Relaxed surfaces of VNb2O3 (P4/mmm)

Miller indices refer to the conventional cell with roughly a = 4.1 Å, c = 4.2 Å. A slab's termination, or an adsorbate's site, needn't be the most stable one. Unless it was free, the lattice is the bulk crystal's, which may come from another functional.

A (100) slab (8 Nb, 12 O and 4 V atoms), relaxed in RPBE with the first 12 atoms held:
24
Lattice="5.9001 0 0 -0.0264 5.9 0 0 0 21.052" pbc="T T F"
O 0 0 5.781
O 2.937 2.95 5.781
Nb 1.468 1.475 6.205
Nb 4.405 4.425 6.205
V 4.418 1.475 6.263
V 1.455 4.425 6.263
Nb 2.95 0 8.231
O 1.468 1.475 8.231
O 4.418 1.475 8.231
Nb -0.013 2.95 8.231
O 1.455 4.425 8.231
O 4.405 4.425 8.231
O 0 0 10.277
O 2.937 2.95 10.277
Nb 1.468 1.475 10.418
V 4.418 1.475 10.404
V 1.455 4.425 10.404
Nb 4.405 4.425 10.418
Nb 2.95 0 12.287
O 4.418 1.475 12.346
Nb -0.013 2.95 12.287
O 1.455 4.425 12.346
O 1.468 1.475 12.45
O 4.405 4.425 12.45

A (100) slab with N added as an adsorbate (1 N, 8 Nb, 12 O and 4 V atoms), relaxed in RPBE with the first 12 atoms held:
25
Lattice="5.9001 0 0 -0.0264 5.9 0 0 0 21.052" pbc="T T F"
O 1.468 1.475 6.177
O 4.405 4.425 6.177
Nb 2.95 0 6.334
O 4.418 1.475 6.277
Nb -0.013 2.95 6.334
O 1.455 4.425 6.277
O 0 0 8.231
Nb 1.468 1.475 8.231
V 4.418 1.475 8.231
O 2.937 2.95 8.231
V 1.455 4.425 8.231
Nb 4.405 4.425 8.231
O 4.414 1.471 10.302
O 1.459 4.429 10.301
Nb 2.95 0 10.41
O 1.469 1.475 10.396
O 4.405 4.426 10.396
Nb -0.013 2.95 10.456
V 4.373 1.43 12.308
V 1.501 4.471 12.307
Nb 1.337 1.606 12.464
Nb 4.537 4.294 12.464
N 2.95 0 12.669
O 0 0 12.812
O 2.937 2.951 12.812

A (100) slab (8 Nb, 12 O and 4 V atoms), relaxed in RPBE with the first 12 atoms held:
24
Lattice="5.9001 0 0 -0.0264 5.9 0 0 0 21.052" pbc="T T F"
O 1.468 1.475 6.177
O 4.405 4.425 6.177
Nb 2.95 0 6.334
O 4.418 1.475 6.277
Nb -0.013 2.95 6.334
O 1.455 4.425 6.277
O 0 0 8.231
Nb 1.468 1.475 8.231
V 4.418 1.475 8.231
O 2.937 2.95 8.231
V 1.455 4.425 8.231
Nb 4.405 4.425 8.231
O 4.418 1.475 10.319
O 1.455 4.425 10.319
O 1.469 1.475 10.401
O 4.405 4.425 10.401
Nb 2.95 0 10.471
Nb -0.013 2.95 10.471
V 4.419 1.476 12.332
V 1.455 4.425 12.331
Nb 1.468 1.476 12.426
Nb 4.406 4.425 12.426
O 0 0 12.859
O 2.937 2.951 12.859
